Relaxed structures: In0.375Ga0.625As0.125Sb0.875/Al0.5Ga0.5As0.1875Sb0.8125 on GaSb(001)

Each layer is strained to the substrate's lattice, and an alloy is one quasirandom cell.

A superlattice of the two layers (Al14As8Ga25In9Sb40), relaxed in r2SCAN:
96
Lattice="8.6394 0 0 0 8.6394 0 0 0 36.8973" pbc="T T T"
In 4.446 0 0.917
Ga 4.43 4.318 0.921
In 8.542 4.331 0.936
In 8.51 8.623 0.899
Sb 2.268 4.314 2.439
Sb 2.155 0.008 2.51
As 6.374 4.319 2.461
As 6.48 0.003 2.576
Ga 6.44 6.451 3.84
Ga 6.444 2.19 3.877
Ga 2.19 2.188 3.997
Ga 2.191 6.455 3.961
Sb 8.614 2.259 5.426
Sb 8.612 6.393 5.359
Sb 4.342 2.155 5.528
Sb 4.341 6.481 5.465
Ga 4.33 4.351 7.02
Ga 8.627 4.361 7.013
Ga 4.332 8.603 7.032
In 8.632 8.614 7.035
Sb 2.161 4.4 8.545
Sb 6.479 4.405 8.543
Sb 2.267 8.558 8.663
Sb 6.377 8.553 8.656
In 6.441 2.196 10.219
Ga 2.202 6.438 10.238
Ga 6.447 6.442 10.205
In 2.209 2.2 10.269
Sb 8.62 6.476 11.697
Sb 4.353 6.373 11.825
Sb 8.618 2.145 11.901
Sb 4.356 2.268 12.029
In 8.538 4.371 13.529
In 4.404 8.586 13.547
Ga 4.427 4.376 13.571
In 8.547 8.57 13.551
Sb 2.241 4.357 15.072
As 6.397 4.351 15.083
Sb 2.16 8.611 15.204
As 6.47 8.611 15.166
Ga 6.462 2.178 16.44
Ga 6.455 6.462 16.487
Ga 2.165 2.212 16.609
Ga 2.176 6.434 16.677
Sb 8.586 2.199 18.05
Sb 4.362 2.188 18.08
Sb 8.581 6.438 18.078
Sb 4.372 6.46 18.124
Al 4.337 0.01 19.61
Al 8.62 0 19.557
Ga 4.428 4.315 19.662
Al 8.501 4.316 19.67
Sb 6.495 0 21.135
Sb 2.156 4.32 21.08
As 6.472 4.315 21.123
Sb 2.143 8.629 21.133
Al 6.478 2.27 22.551
Al 6.488 6.363 22.552
Al 2.153 2.188 22.655
Ga 2.153 6.44 22.658
Sb 4.351 2.195 24.14
Sb 8.598 2.207 24.147
Sb 4.347 6.443 24.131
Sb 8.61 6.434 24.172
Ga 4.333 8.635 25.611
Al 8.62 0.018 25.651
Ga 4.412 4.322 25.716
Ga 8.541 4.301 25.759
Sb 2.187 0.019 27.17
Sb 6.448 0.012 27.169
Sb 2.177 4.304 27.161
As 6.454 4.303 27.166
Al 6.377 2.268 28.637
Ga 6.466 6.379 28.553
Ga 2.263 2.188 28.729
Ga 2.166 6.458 28.654
As 4.352 2.211 30.119
Sb 8.621 2.187 30.123
Sb 8.605 6.445 30.122
Sb 4.348 6.453 30.124
Al 4.342 0.122 31.501
Ga 4.384 4.24 31.608
Al 8.627 8.638 31.622
Al 8.538 4.312 31.707
Sb 2.208 0.01 33.114
Sb 6.438 0.018 33.109
Sb 2.179 4.3 33.121
As 6.444 4.295 33.06
Al 6.458 2.285 34.531
Al 6.439 6.348 34.485
Ga 2.219 6.461 34.646
Al 2.188 2.166 34.695
Sb 8.598 6.458 36.032
Sb 8.585 2.178 36.089
Sb 4.386 2.259 36.183
Sb 4.385 6.379 36.172
